Relaxed structures: P63/mmc MoTe2(0001) on C2/c CaAl4O7(100)

9 cells of MoTe2(0001) on 2 of CaAl4O7(100), with [2-1-10] along [01-1]; the film is strained by +2.3% and −3.8% in the plane and +1.0% along its normal. The learned potential PET-MAD placed the film on the substrate, for up to three pairs of terminations. DFT then relaxed up to 6 Å on each side of the interface, with the rest of the substrate held and the rest of the film rigid, and the same atoms of each slab alone.

The interface (48 Al, 12 Ca, 36 Mo, 84 O and 72 Te atoms), relaxed in r2SCAN+rVV10:
252
Lattice="5.441 8.8619 0 -5.441 8.8619 0 0 0 60.48" pbc="T T F"
O -2.247 8.642 7.594
O 3.194 8.642 7.594
Ca -1.383 6.538 8.008
Ca -1.383 15.4 8.008
O -2.438 4.479 8.414
O -2.438 13.341 8.414
O -0.465 2.255 8.48
O -0.465 11.117 8.48
O 0.117 5.064 8.646
O 0.117 13.926 8.646
Al -1.223 9.635 8.666
Al 4.218 9.635 8.666
Al -3.555 8.493 8.856
Al 1.886 8.493 8.856
Al -0.992 3.763 9.067
Al -0.992 12.625 9.067
Al 1.705 5.212 9.272
O -3.212 6.866 9.283
O 2.229 6.866 9.283
O 0.091 8.486 9.314
Al 1.705 14.074 9.272
O 0.091 17.347 9.314
O -2.658 9.737 9.751
O 2.783 9.737 9.751
O -1.191 3.864 10.907
O -1.191 12.726 10.907
O 1.527 4.707 10.959
O 1.527 13.569 10.959
Al 0.106 8.076 11.202
Al 0.106 16.938 11.202
Al -2.609 9.658 11.488
Al 2.832 9.658 11.488
O -0.55 6.548 11.705
O -0.55 15.41 11.705
Al -0.035 4.893 11.812
Al -0.035 13.755 11.812
O -3.755 8.389 11.888
O 1.686 8.389 11.888
O -0.977 9.252 11.922
O 4.464 9.252 11.922
Al -2.703 12.707 11.885
Al 2.738 12.707 11.885
O -3.179 11.099 12.205
O 2.262 11.099 12.205
Ca 0.403 1.705 13.34
O 0.403 4.14 13.34
O -2.318 4.722 13.34
Ca -2.318 7.157 13.34
Ca 3.123 7.157 13.34
Ca 0.403 10.567 13.34
O 0.403 13.002 13.34
O -2.318 13.584 13.34
O -1.325 2.263 14.8
Al -1.837 3.909 14.817
Al 0.884 4.953 14.817
O -4.046 6.599 14.8
O 1.395 6.599 14.8
O -0.899 8.396 14.751
O 4.542 8.396 14.751
O -3.619 9.328 14.751
O 1.822 9.328 14.751
O -1.325 11.125 14.8
Al -1.837 12.771 14.817
Al 0.884 13.815 14.817
Al -4.726 8.095 15.346
Al 0.715 8.095 15.346
Al -2.005 9.628 15.346
Al 3.436 9.628 15.346
O 2.036 3.926 15.709
O -0.685 4.936 15.709
O 2.036 12.788 15.709
O -0.684 13.798 15.709
O -4.833 8.357 17.114
O 0.608 8.357 17.114
O -2.112 9.367 17.114
O 3.329 9.367 17.114
Al 1.929 3.664 17.477
Al -0.791 5.197 17.477
Al 1.929 12.526 17.477
Al -0.792 14.059 17.477
O 1.249 2.168 18.022
O -1.471 6.694 18.022
O 3.969 6.694 18.022
Al -0.96 8.34 18.005
Al 4.481 8.34 18.005
Al -3.681 9.384 18.005
Al 1.76 9.384 18.005
O 1.249 11.03 18.022
O -1.898 3.965 18.071
O 0.822 4.897 18.071
O -1.898 12.827 18.071
O 0.822 13.759 18.071
Ca -0.479 2.726 19.483
Ca -3.199 6.136 19.483
Ca 2.242 6.136 19.483
O -3.199 8.571 19.483
O 2.242 8.571 19.483
O -0.479 9.153 19.483
O 4.962 9.153 19.483
Ca -0.479 11.588 19.483
O -2.338 11.052 20.611
O 3.124 11.056 20.642
O 0.889 4.046 20.888
O -1.776 4.926 20.945
Al -2.807 9.442 20.936
Al 2.645 9.441 20.942
O 0.9 12.898 20.884
O -1.772 13.763 20.926
Al -0.033 8.413 21.015
Al -0.033 17.257 21.004
O 0.477 6.754 21.116
O 0.467 15.598 21.082
Al -2.92 12.493 21.312
Al 2.529 12.502 21.328
Al -0.186 5.229 21.606
Al -0.187 14.076 21.604
O -1.595 8.59 21.87
O 3.857 8.58 21.875
O -4.318 9.422 21.92
O 1.128 9.444 21.921
O -2.9 12.403 23.047
O 2.556 12.455 23.065
O -0.203 4.806 23.483
O 3.135 6.417 23.53
O -0.218 13.607 23.454
O -2.32 6.487 23.625
Al -1.77 8.126 23.569
Al 3.698 8.055 23.561
Al -4.515 9.526 23.753
Al 0.955 9.541 23.764
Al -1.987 13.646 23.936
Al -1.998 4.843 23.961
Al 1.106 3.651 24.13
Al 1.116 12.545 24.143
O -0.174 8.26 24.171
O -0.147 17.059 24.188
O 0.363 2.161 24.36
O 2.401 8.816 24.401
O -3.035 8.914 24.431
O 0.439 11.032 24.416
Ca 1.293 6.757 24.785
Ca -4.046 6.871 25.063
O 2.15 4.628 25.196
O 2.139 13.53 25.221
Te -0.502 3.254 27.847
Te -2.282 6.214 27.904
Te -4.128 9.162 27.873
Te -0.495 9.155 27.867
Te 3.127 9.161 27.855
Te -2.305 12.078 27.862
Te 1.314 12.077 27.884
Te -0.505 15.041 27.875
Te 1.298 6.22 27.951
Mo -0.509 1.254 29.66
Mo -2.311 4.196 29.669
Mo 1.322 4.178 29.668
Mo -4.13 7.151 29.674
Mo -0.512 7.184 29.713
Mo 3.151 7.172 29.678
Mo -2.301 10.098 29.682
Mo 1.316 10.086 29.689
Mo -0.503 13.044 29.678
Te -0.499 3.245 31.471
Te -2.327 6.194 31.487
Te 1.328 6.195 31.473
Te -4.138 9.155 31.468
Te -0.5 9.166 31.511
Te 3.143 9.158 31.486
Te -2.314 12.098 31.483
Te 1.319 12.101 31.477
Te -0.494 15.052 31.477
Te -0.499 1.222 34.991
Te -2.312 4.176 34.991
Te 1.315 4.176 34.991
Te -4.126 7.129 34.991
Te -0.499 7.129 34.991
Te 3.129 7.129 34.991
Te -2.312 10.083 34.991
Te 1.315 10.083 34.991
Te -0.499 13.037 34.991
Mo -0.499 3.217 36.797
Mo -2.313 6.171 36.797
Mo 1.315 6.171 36.797
Mo -4.126 9.125 36.797
Mo -0.499 9.125 36.797
Mo 3.128 9.125 36.797
Mo -2.312 12.079 36.797
Mo 1.315 12.079 36.797
Mo -0.499 15.033 36.797
Te -0.5 1.222 38.605
Te -2.314 4.176 38.605
Te 1.313 4.176 38.605
Te -4.128 7.13 38.605
Te -0.5 7.13 38.605
Te 3.127 7.13 38.605
Te -2.314 10.084 38.605
Te 1.313 10.084 38.605
Te -0.5 13.038 38.605
Te -0.504 3.22 42.177
Te -2.318 6.174 42.177
Te 1.31 6.174 42.177
Te -4.131 9.128 42.177
Te -0.504 9.128 42.177
Te 3.123 9.128 42.177
Te -2.318 12.082 42.177
Te 1.31 12.082 42.177
Te -0.504 15.036 42.177
Mo -0.504 1.225 43.984
Mo -2.318 4.179 43.984
Mo 1.309 4.179 43.984
Mo -4.132 7.133 43.984
Mo -0.504 7.133 43.984
Mo 3.123 7.133 43.984
Mo -2.318 10.087 43.984
Mo 1.309 10.087 43.984
Mo -0.504 13.041 43.984
Te -0.502 3.221 45.791
Te -2.316 6.175 45.791
Te 1.311 6.175 45.791
Te -4.13 9.129 45.791
Te -0.502 9.129 45.791
Te 3.125 9.129 45.791
Te -2.316 12.083 45.791
Te 1.311 12.083 45.791
Te -0.502 15.037 45.791
Te -0.496 1.212 49.299
Te -2.309 4.166 49.299
Te 1.318 4.166 49.299
Te -4.123 7.12 49.299
Te -0.496 7.12 49.299
Te 3.132 7.12 49.299
Te -2.309 10.074 49.299
Te 1.318 10.074 49.299
Te -0.496 13.028 49.299
Mo -0.497 3.209 51.103
Mo -2.311 6.163 51.103
Mo 1.316 6.163 51.103
Mo -4.125 9.117 51.103
Mo -0.497 9.117 51.103
Mo 3.13 9.117 51.103
Mo -2.311 12.07 51.103
Mo 1.317 12.07 51.103
Mo -0.497 15.024 51.103
Te -0.497 1.214 52.903
Te -2.31 4.168 52.903
Te 1.317 4.168 52.903
Te -4.124 7.122 52.903
Te -0.497 7.122 52.903
Te 3.131 7.121 52.903
Te -2.31 10.075 52.903
Te 1.317 10.075 52.903
Te -0.497 13.029 52.903

The strained slab of P63/mmc MoTe2(0001) alone (36 Mo and 72 Te atoms), relaxed in r2SCAN+rVV10:
108
Lattice="5.441 8.8619 0 -5.441 8.8619 0 0 0 38.4" pbc="T T F"
Te -0.505 3.244 6.692
Te -2.319 6.198 6.691
Te 1.308 6.197 6.692
Te -4.133 9.152 6.692
Te -0.505 9.152 6.692
Te 3.122 9.152 6.691
Te -2.319 12.106 6.692
Te 1.308 12.106 6.691
Te -0.505 15.06 6.691
Mo -0.508 1.248 8.491
Mo -2.321 4.202 8.491
Mo 1.306 4.202 8.491
Mo -4.135 7.157 8.491
Mo -0.508 7.156 8.491
Mo 3.119 7.156 8.491
Mo -2.322 10.11 8.491
Mo 1.306 10.11 8.49
Mo -0.508 13.064 8.491
Te -0.507 3.243 10.295
Te -2.321 6.197 10.295
Te 1.307 6.198 10.294
Te -4.135 9.151 10.295
Te -0.506 9.152 10.294
Te 3.12 9.151 10.295
Te -2.321 12.106 10.294
Te 1.307 12.105 10.294
Te -0.508 15.059 10.294
Te -0.499 1.236 13.797
Te -2.313 4.191 13.797
Te 1.314 4.191 13.797
Te -4.127 7.144 13.797
Te -0.499 7.144 13.797
Te 3.128 7.144 13.797
Te -2.313 10.098 13.797
Te 1.314 10.098 13.797
Te -0.499 13.052 13.797
Mo -0.499 3.232 15.604
Mo -2.313 6.186 15.604
Mo 1.314 6.186 15.604
Mo -4.127 9.14 15.604
Mo -0.499 9.14 15.604
Mo 3.128 9.14 15.604
Mo -2.313 12.094 15.604
Mo 1.314 12.094 15.604
Mo -0.499 15.048 15.604
Te -0.501 1.237 17.412
Te -2.314 4.191 17.412
Te 1.313 4.191 17.412
Te -4.128 7.145 17.412
Te -0.501 7.145 17.412
Te 3.126 7.145 17.412
Te -2.314 10.099 17.412
Te 1.313 10.099 17.412
Te -0.501 13.053 17.412
Te -0.505 3.235 20.983
Te -2.318 6.189 20.983
Te 1.309 6.189 20.983
Te -4.132 9.143 20.983
Te -0.505 9.143 20.983
Te 3.123 9.143 20.983
Te -2.318 12.097 20.983
Te 1.309 12.097 20.983
Te -0.505 15.051 20.983
Mo -0.505 1.24 22.79
Mo -2.319 4.194 22.79
Mo 1.309 4.194 22.79
Mo -4.132 7.148 22.79
Mo -0.505 7.148 22.79
Mo 3.122 7.148 22.79
Mo -2.319 10.102 22.79
Mo 1.309 10.102 22.79
Mo -0.505 13.056 22.79
Te -0.503 3.236 24.597
Te -2.317 6.19 24.597
Te 1.311 6.19 24.597
Te -4.13 9.144 24.597
Te -0.503 9.144 24.597
Te 3.124 9.144 24.597
Te -2.317 12.098 24.597
Te 1.311 12.098 24.597
Te -0.503 15.052 24.597
Te -0.496 1.227 28.105
Te -2.31 4.181 28.105
Te 1.317 4.181 28.105
Te -4.124 7.135 28.105
Te -0.497 7.135 28.105
Te 3.131 7.135 28.105
Te -2.31 10.089 28.105
Te 1.317 10.089 28.105
Te -0.497 13.043 28.105
Mo -0.498 3.224 29.909
Mo -2.311 6.178 29.909
Mo 1.316 6.178 29.909
Mo -4.125 9.132 29.909
Mo -0.498 9.132 29.909
Mo 3.13 9.132 29.909
Mo -2.311 12.085 29.909
Mo 1.316 12.085 29.909
Mo -0.498 15.04 29.909
Te -0.497 1.228 31.709
Te -2.311 4.183 31.709
Te 1.317 4.183 31.709
Te -4.125 7.136 31.709
Te -0.497 7.136 31.709
Te 3.13 7.136 31.709
Te -2.311 10.09 31.709
Te 1.316 10.09 31.709
Te -0.497 13.044 31.709
